Relaxed structures from a DFT study of these cases:
- perovskite SrTiO3 with 1 Ti vacancy and 2 O vacancies in 8 formula units; lowest arrangement found, stress-free
- rock-salt SrO; stress-free

They can include metastable forms, forms that only their symmetry keeps from distorting, and reference structures, such as a clean host or a free molecule. Many lattices were held, and may come from another functional. Learned potentials proposed many of the starting structures, and made any amorphous part.

A crystal, started in the perovskite structure (22 O, 8 Sr and 7 Ti atoms), relaxed in PBEsol with the lattice free:
37
Lattice="7.7203 0.0009 -0.0321 0.0009 7.8881 -0.0008 -0.0321 -0.0008 7.7249" pbc="T T T"
O 3.894 5.885 1.647
Ti 5.819 1.978 1.667
Ti 1.929 5.984 1.799
O 1.996 7.863 1.825
Ti 2.001 2.035 1.889
O 1.974 3.898 1.926
O 5.889 3.899 1.928
Ti 5.838 5.928 1.873
O 5.857 0.029 1.953
O 0.064 1.937 2.023
O 0.039 5.913 2.114
O 4 1.969 2.165
O 5.6 5.902 3.721
Sr 0.001 4.002 3.829
Sr 3.878 4.038 3.757
O 2.138 5.933 3.817
Sr 3.885 7.81 3.76
Sr 0.007 7.857 3.837
O 2.129 1.896 3.886
O 5.696 7.795 5.544
O 5.673 4.051 5.582
O 0.038 5.906 5.561
O 0.063 1.992 5.729
Ti 1.782 1.982 5.736
O 2.084 3.893 5.722
Ti 1.987 5.931 5.718
Ti 5.792 5.923 5.684
O 2.032 0.023 5.812
O 3.825 5.934 5.982
Sr 7.609 0.027 7.484
Sr 7.589 3.941 7.477
Sr 3.917 3.995 7.598
Sr 3.93 7.862 7.615
O 2.219 1.987 7.684
O 5.654 1.957 7.679
O 1.673 5.836 7.67
O 5.997 5.936 7.666

A crystal, started in the perovskite structure (22 O, 8 Sr and 7 Ti atoms), relaxed in r2SCAN+rVV10 with the lattice free:
37
Lattice="7.7397 0.0004 -0.0336 0.0004 7.8876 -0.0009 -0.0336 -0.0009 7.7455" pbc="T T T"
Ti 5.836 1.976 1.672
O 3.904 5.898 1.694
Ti 1.931 5.981 1.81
Ti 2.005 2.03 1.895
O 1.986 3.899 1.905
O 5.883 3.899 1.945
Ti 5.849 5.924 1.877
O 1.983 7.867 1.853
O 5.879 0.03 1.951
O 0.06 1.953 2.044
O 4.003 1.958 2.135
O 0.038 5.899 2.063
O 5.668 5.91 3.733
Sr -0.005 3.998 3.847
Sr 3.887 4.037 3.773
O 2.1 5.918 3.824
Sr 3.889 7.805 3.775
Sr -0.002 7.852 3.849
O 2.158 1.929 3.895
O 5.692 4.046 5.596
O 0.037 5.912 5.616
O 5.7 7.794 5.581
O 0.065 1.98 5.709
Ti 1.782 1.977 5.744
Ti 1.987 5.924 5.735
Ti 5.805 5.919 5.701
O 2.047 0.027 5.801
O 2.072 3.897 5.756
O 3.833 5.923 5.943
Sr 7.627 0.027 7.509
Sr 7.623 3.939 7.511
Sr 3.926 3.995 7.626
Sr 3.936 7.857 7.632
O 2.186 1.973 7.701
O 5.696 1.967 7.704
O 1.731 5.866 7.69
O 5.97 5.924 7.687

A crystal, started in the perovskite structure (22 O, 8 Sr and 7 Ti atoms), relaxed in LDA with the lattice free:
37
Lattice="7.6418 0.0011 -0.0295 0.001 7.8054 0.0001 -0.0294 0.0001 7.6466" pbc="T T T"
O 3.851 5.838 1.608
Ti 5.767 1.954 1.656
Ti 1.91 5.895 1.787
O 1.966 7.799 1.827
O 5.804 0.032 1.931
Ti 1.986 1.989 1.868
O 1.956 3.875 1.875
O 5.819 3.864 1.921
Ti 5.78 5.859 1.857
O 0.061 1.934 2.008
O 3.956 1.95 2.141
O 0.035 5.851 2.122
Sr 3.838 3.986 3.722
O 5.51 5.849 3.69
Sr 3.841 7.732 3.725
O 2.108 1.915 3.843
Sr 0.005 3.943 3.797
O 2.137 5.86 3.774
Sr 0.007 7.779 3.801
O 5.627 3.995 5.518
O 0.037 5.851 5.482
O 5.636 7.722 5.501
Ti 5.731 5.859 5.626
O 2.032 0.029 5.727
O 0.059 1.96 5.677
Ti 1.771 1.955 5.683
O 2.055 3.862 5.685
Ti 1.966 5.859 5.666
O 3.792 5.863 5.949
Sr 7.532 0.025 7.41
Sr 7.521 3.89 7.406
Sr 3.89 3.94 7.529
Sr 3.898 7.782 7.537
O 5.607 1.946 7.596
O 2.212 1.958 7.6
O 1.622 5.814 7.589
O 5.956 5.864 7.591
